Relaxed structures: P-62m Pd2Ge(11-21) on Pmmn Ag3Sn(001)

1 cell of Pd2Ge(11-21) on 2 of Ag3Sn(001), with [2-1-1-3] along [110]; the film is strained by +4.3% and −1.2% in the plane and −1.7% along its normal. The learned potential PET-MAD placed the film on the substrate, for up to three pairs of terminations. DFT then relaxed up to 6 Å on each side of the interface, with the rest of the substrate held and the rest of the film rigid, and the same atoms of each slab alone.

The interface (36 Ag, 15 Ge, 30 Pd and 12 Sn atoms), relaxed in r2SCAN+rVV10:
93
Lattice="4.7635 6.0215 0 -4.7635 6.0215 0 0 0 40.32" pbc="T T F"
Sn -2.381 6.023 7.174
Sn 2.383 6.023 7.174
Ag -2.38 3.011 7.407
Ag -2.38 9.032 7.407
Ag 0.004 1.472 8.05
Ag 0.004 7.494 8.05
Ag 0.002 4.548 8.053
Ag 0.002 10.569 8.053
Ag -2.381 4.544 9.804
Ag 2.382 4.544 9.804
Ag -2.381 7.495 9.802
Ag 2.383 7.495 9.802
Ag -0.002 6.021 10.604
Ag 4.762 6.021 10.604
Sn 0 3.009 10.66
Sn 0 9.031 10.66
Ag -2.382 3.011 12.41
Ag 2.382 3.011 12.41
Sn -2.382 6.021 12.384
Sn 2.382 6.021 12.384
Ag 0 1.505 13.256
Ag 0 4.517 13.256
Ag 0 7.526 13.256
Ag 0 10.538 13.256
Ag -2.382 4.516 14.941
Ag 2.382 4.516 14.941
Ag -2.382 7.527 14.941
Ag 2.382 7.527 14.941
Ag 0 0 15.787
Sn 0 3.011 15.812
Ag 0 6.021 15.787
Sn 0 9.032 15.812
Sn -2.391 6.016 17.648
Ag -2.387 9.021 17.58
Ag 2.369 9.026 17.606
Sn 2.369 6.016 17.651
Ag 0.015 1.538 18.39
Ag 0.012 4.462 18.373
Ag -0.039 7.556 18.399
Ag -0.035 10.511 18.397
Ag 2.395 7.491 20.142
Ag 2.366 4.439 20.233
Ag -2.37 4.546 20.151
Ag -2.406 7.553 20.266
Ag -0.009 5.968 20.71
Ag 4.73 6.039 20.751
Sn 0.145 9.035 20.961
Sn -0.067 3.005 21.052
Ge -1.305 7.031 22.844
Ge 3.281 5.102 22.869
Pd -3.173 5.367 22.877
Pd 1.489 6.87 22.859
Pd 1.873 2.989 23.003
Pd -0.492 1.38 23.213
Pd -0.428 4.685 23.216
Ge -2.287 3.078 23.677
Pd -0.103 9.133 23.656
Ge 1.207 5.071 25.025
Ge -3.556 7.056 24.994
Pd 3.942 5.42 25.277
Pd -0.813 6.714 25.274
Pd -0.451 3.048 25.595
Pd -2.808 4.689 25.571
Pd 1.958 7.444 25.564
Pd 2.38 3.05 25.915
Ge 0.136 9.076 26.16
Ge -1.097 5.047 27.356
Ge 3.671 7.083 27.351
Pd 1.541 5.397 27.538
Pd -3.222 6.735 27.534
Pd -0.469 7.442 27.936
Pd -0.454 10.718 27.937
Pd 1.966 9.077 27.969
Pd 0.018 3.052 28.404
Ge -2.268 9.083 28.508
Ge -3.463 5.05 29.649
Ge 1.296 7.093 29.645
Pd -0.832 5.405 29.884
Pd 3.931 6.731 29.888
Pd 1.95 4.743 30.273
Pd -2.811 7.397 30.272
Pd -0.427 9.081 30.265
Pd -2.381 3.06 30.734
Ge 0.119 3.059 30.859
Pd -3.444 5.369 32.147
Pd 1.321 6.776 32.143
Ge 3.461 5.131 32.225
Ge -1.3 7.014 32.23
Pd 1.922 3.057 32.522
Pd -0.657 1.5 32.611
Pd -0.657 4.621 32.608
Pd -0.095 9.084 32.952
Ge 2.282 9.084 33.224

The strained slab of P-62m Pd2Ge(11-21) alone (15 Ge and 30 Pd atoms), relaxed in r2SCAN+rVV10:
45
Lattice="4.7635 6.0215 0 -4.7635 6.0215 0 0 0 24" pbc="T T F"
Ge 3.356 5.122 6.805
Ge -1.41 6.998 6.804
Pd -3.424 5.459 6.974
Pd 1.34 6.659 6.974
Pd 1.789 3.05 7.234
Pd -0.65 1.434 7.328
Pd -0.65 4.665 7.329
Ge 2.285 9.07 7.323
Pd -0.176 9.07 7.601
Ge 1.271 5.021 8.92
Ge -3.491 7.1 8.92
Pd 4.034 5.387 9.249
Pd -0.731 6.734 9.248
Pd -2.711 4.635 9.508
Pd 2.051 7.485 9.508
Pd -0.339 3.049 9.633
Pd -2.276 9.073 9.984
Ge 0.209 9.072 10.092
Ge -1.081 5.056 11.316
Ge 3.683 7.066 11.316
Pd 1.555 5.393 11.502
Pd -3.207 6.73 11.498
Pd -0.455 7.437 11.9
Pd 1.98 9.073 11.934
Pd -0.439 10.714 11.902
Pd 0.032 3.048 12.368
Ge -2.253 9.079 12.473
Ge -3.449 5.045 13.613
Ge 1.31 7.088 13.61
Pd -0.818 5.401 13.848
Pd 3.945 6.726 13.852
Pd 1.964 4.739 14.238
Pd -2.797 7.393 14.236
Pd -0.413 9.077 14.229
Pd -2.366 3.055 14.698
Ge 0.133 3.055 14.824
Pd -3.429 5.365 16.111
Pd 1.335 6.771 16.108
Ge 3.476 5.127 16.19
Ge -1.286 7.009 16.194
Pd 1.936 3.053 16.486
Pd -0.642 1.496 16.575
Pd -0.643 4.617 16.572
Pd -0.081 9.08 16.917
Ge 2.296 9.079 17.188
